Relaxed structures: amorphous Bi66Pb34 oxide

A learned potential made each cell by melting and quenching, and DFT then relaxed it at 0 K.

A cell of the glass, with its volume free (Bi28O56Pb14), relaxed in r2SCAN+rVV10:
98
Lattice="12.4001 0 0 0 12.4001 0 0 0 12.4001" pbc="T T T"
O 1.763 2.368 0.075
O 9.363 5.437 0.051
O 10.798 3.006 0.298
Bi 7.079 10.463 0.288
O 11.941 0.526 0.424
Pb 3.8 1.223 0.422
Pb 2.292 4.681 0.409
Bi 9.749 0.891 0.451
O 9.505 10.992 0.537
O 0.195 5.805 0.629
O 11.621 8.807 0.641
Bi 4.262 8.443 0.738
O 8.107 8.8 1.157
O 5.418 9.993 1.552
Bi 0.13 2.102 1.761
O 2.525 8.96 1.841
Bi 10.307 4.994 1.936
Bi 1.694 11.105 1.917
Bi 10.029 9.384 1.976
Pb 0.395 7.486 2.189
O 4.154 1.662 2.513
O 10.505 1.368 2.584
O 10.358 7.113 2.563
Pb 5.897 3.096 2.689
O 7.348 1.405 2.805
O 1.182 0.626 2.936
O 8.597 4.076 2.995
O 0.398 10.221 3.354
O 3.141 11.2 3.543
O 0.598 5.064 3.652
Bi 6.71 11.635 3.771
Bi 9.031 2.057 3.935
Pb 3.285 0.9 4.389
O 8.681 12.214 4.486
Bi 2.368 9.566 4.745
Pb 11.895 11.707 4.774
O 5.85 3.308 4.917
O 5.472 0.32 5.05
Bi 7.333 5.353 5.027
Bi 1.806 6.118 4.955
Bi 12.024 3.671 5.178
Bi 10.579 7.45 5.323
O 7.155 10.131 5.395
O 0.478 7.599 5.544
O 10.699 5.222 5.562
O 10.665 9.961 5.743
Pb 5.692 8.508 5.842
O 1.347 10.975 6.001
O 8.127 3.869 6.232
Bi 4.204 4.105 6.259
O 1.227 4.564 6.297
O 8.474 6.843 6.251
O 3.876 9.825 6.347
O 5.652 5.651 6.42
Pb 8.859 11.157 6.429
Pb 6.701 1.801 6.454
O 11.501 2.989 7.257
O 4.883 2.561 7.528
O 10.746 7.661 7.517
Pb 9.579 4.77 7.625
Pb 2.968 11.42 7.59
Bi 12.202 9.329 7.711
O 6.335 8.23 7.995
Bi 8.639 8.373 8.05
O 3.754 4.874 8.331
Bi 10.514 1.08 8.525
O 11.078 10.959 8.559
O 8.859 2.384 8.675
Bi 0.548 3.805 8.686
Bi 6.048 6.098 8.923
O 2.226 9.776 8.966
O 1.949 2.206 9.102
O 8.329 6.72 9.304
Bi 2.45 6.523 9.358
Bi 3.967 3.128 9.644
Pb 5.006 9.537 9.606
O 4.322 7.379 9.66
Pb 7.286 1.541 9.933
O 11.703 2.304 9.914
O 12.121 8.746 9.851
O 6.291 3.715 9.966
O 8.98 9.337 10.171
O 11.862 5.06 10.278
O 9.715 0.247 10.431
O 2.682 4.84 10.653
Bi 10.598 10.573 10.693
Pb 0.901 0.969 10.836
Bi 10.029 3.873 10.958
Bi 1.514 9.635 10.955
O 6.409 6.195 11.196
O 1.604 7.471 11.246
O 6.425 8.932 11.345
Bi 11.762 6.952 11.358
Bi 8.159 7.478 11.473
O 3.651 9.656 11.533
O 8.098 2.54 11.707
Bi 6.583 4.156 12.057
O 4.632 3.134 12.204

A cell of the glass, with its volume free (Bi28O56Pb14), relaxed in r2SCAN+rVV10:
98
Lattice="12.7624 0 0 0 12.7624 0 0 0 12.7624" pbc="T T T"
O 10.411 8.142 0.053
O 1.434 6.357 0.26
Bi 7.594 0.729 0.415
Bi 4.899 3.545 0.374
Bi 1.904 12.071 0.354
Pb 5.089 10.32 0.683
O 7.064 7.81 1.03
Bi 2.627 7.882 1.033
O 4.328 6.621 1.232
O 6.354 2.204 1.298
O 6.107 12.2 1.333
O 9.204 5.864 1.847
Bi 9.237 8.046 1.835
O 3.075 11.041 1.834
Bi 10.887 11.789 1.875
O 0.219 12.001 1.931
Bi 5.978 6.826 2.549
O 10.794 9.935 2.799
Pb 12.73 8.832 3.032
Bi 5.39 0.561 3.24
O 5.298 8.678 3.377
Bi 10.176 5.125 3.515
O 10.763 0.167 3.611
Pb 9.132 1.7 3.582
Bi 7.008 10.071 3.564
O 10.965 7.087 3.759
O 7.45 0.207 3.923
O 7.837 7.935 3.924
Bi 3.261 10.368 3.908
O 5.216 11.283 3.881
Bi 0.647 12.751 4.162
O 0.734 10.614 4.299
O 2.815 12.506 4.332
O 8.701 5.274 5.001
O 0.571 8.112 5.155
O 5.375 0.811 5.532
O 9.664 2.284 5.592
Pb 0.035 3.144 5.578
O 7.203 10.4 5.636
Bi 7.605 6.942 5.718
Bi 11.517 7.252 5.931
O 2.188 3.209 6.153
Bi 7.066 12.509 6.239
O 3.246 10.546 6.266
O 0.245 12.286 6.29
Bi 0.738 10.113 6.436
Pb 3.513 0.096 6.608
O 0.216 5.213 6.581
O 9.186 7.869 6.624
O 11.449 9.363 6.557
Bi 2.323 5.164 6.776
Pb 10.823 0.503 6.926
Pb 8.506 3.37 7.089
Pb 5.058 9.516 7.077
Pb 9.391 10.003 7.427
O 12.102 2.329 7.488
O 5.546 11.662 7.548
O 10.073 4.687 7.893
O 9.033 1.63 8.716
O 2.287 4.732 8.829
Bi 11.909 4.097 8.85
Pb 12.162 8.069 9.034
O 11.34 12.675 9.104
Bi 8.927 6.374 9.155
O 7.682 10.181 9.211
O 10.085 8.759 9.319
O 4.555 9.545 9.312
Pb 0.749 12.675 9.387
O 0.124 10.128 9.601
Bi 3.352 2.977 9.857
Pb 6.839 2.089 9.961
O 7.82 4.721 10.049
Bi 5.931 11.195 10.005
O 10.672 5.959 10.301
Bi 10.071 0.986 10.412
O 1.624 2.003 10.531
O 11.328 2.71 10.528
Bi 2.765 9.705 10.529
Bi 2.031 6.058 10.895
O 8.121 7.425 10.958
Bi 8.677 9.456 10.989
O 0.306 4.835 11.077
O 7.196 0.135 11.178
O 12.695 7.917 11.194
O 4.961 2.384 11.4
O 3.277 4.418 11.431
O 0.132 12.323 11.538
O 6.505 9.788 11.593
Bi 12.149 10.234 11.584
O 8.214 2.498 11.731
O 3.671 11.237 11.682
Pb 5.919 7.268 11.751
O 3.431 8.182 11.859
Pb 0.264 2.811 12.036
Bi 8.422 4.575 12.05
Bi 11.637 6.41 12.225
O 1.269 10.059 12.587
O 6.436 4.936 12.699

A cell of the glass, with its volume free (Bi28O57Pb15), relaxed in r2SCAN+rVV10:
100
Lattice="12.6939 0 0 0 12.6939 0 0 0 12.6939" pbc="T T T"
O 3.808 11.107 0.148
Bi 9.669 12.2 0.12
O 5.542 1.448 0.554
Pb 9.267 5.839 0.772
O 11.563 10.964 0.814
O 1.477 0.58 0.853
Pb 10.567 2.452 1.078
O 6.556 11.654 1.217
Bi 2.095 11.367 1.336
O 10.679 7.389 1.642
Bi 7.664 9.974 1.553
O 10.739 4.493 2.017
O 3.543 2.692 2.075
Pb 1.355 2.28 2.439
O 0.302 8.578 2.502
Bi 11.124 9.708 2.479
Bi 12.283 6.456 2.629
O 8.973 11.259 2.617
Bi 5.001 1.329 2.76
O 3.654 12.365 2.802
O 8.96 2.01 2.89
O 8.442 5.593 3.288
Bi 6.285 5.137 3.56
Pb 2.862 5.533 3.595
Bi 8.085 0.333 3.835
Pb 9.675 3.868 4.022
Bi 1.887 9.079 4.078
O 12.08 10.85 4.077
O 1.403 4.063 4.339
O 1.394 0.996 4.358
O 11.249 6.765 4.42
Pb 9.001 7.487 4.394
Bi 5.862 9.549 4.504
O 1.584 7.077 4.591
O 6.57 6.952 4.682
O 4.078 1.624 4.817
O 6.962 3.591 4.771
Bi 11.766 0.361 4.886
O 4.03 8.626 4.872
O 5.466 11.574 5.023
Bi 3.314 12.35 5.027
O 4.534 5.203 5.069
O 9.524 0.326 5.354
Bi 1.69 2.72 5.911
O 1.088 9.588 6.006
O 6.856 1.149 6.137
Pb 11.546 9.793 6.069
O 12.308 2.166 6.178
Pb 5.382 2.966 6.241
O 9.533 6.59 6.37
Bi 5.364 7.028 6.43
Bi 11.609 5.753 6.454
O 6.371 9.022 6.451
O 11.894 11.944 6.722
Pb 8.761 2.171 6.834
Bi 6.239 12.076 7.186
O 4.178 12.585 7.202
Bi 1.981 7.914 7.303
O 12.528 7.448 7.385
O 0.928 4.289 7.459
O 6.967 6.08 7.627
Bi 1.539 11.652 8.095
O 8.67 0.67 8.441
Pb 12.221 2.731 8.42
O 7.082 3.121 8.368
Bi 8.834 6.885 8.379
O 10.654 5.686 8.58
O 2.178 9.619 8.557
O 1.195 1.391 8.921
Bi 10.75 12.257 8.882
Pb 3.927 1.345 9.058
Pb 2.346 4.746 9.139
O 1.885 6.897 9.241
O 9.757 10.434 9.152
O 5.967 0.296 9.331
O 12.597 11.046 9.337
Bi 6.267 4.737 9.422
Pb 12.281 6.985 9.756
O 2.788 12.031 9.832
Bi 7.51 1.568 10.064
O 0.345 4.849 10.11
O 8.209 5.384 10.063
Pb 7.941 10.357 10.314
Bi 9.961 4.009 10.633
O 5.656 3.025 10.708
Pb 3.116 9.967 10.699
O 11.083 12.172 11.197
O 8.148 12.359 11.193
Bi 1.379 1.015 11.259
Bi 12.034 10.225 11.378
O 3.614 1.151 11.502
O 1.987 3.134 11.62
O 11.883 2.77 11.738
O 10.914 5.529 11.736
O 1.324 10.583 11.955
Bi 0.309 4.453 12.171
Bi 5.402 12.333 12.154
Bi 4.221 3.002 12.394
O 9.067 3.412 12.473
O 8.937 10.138 12.522
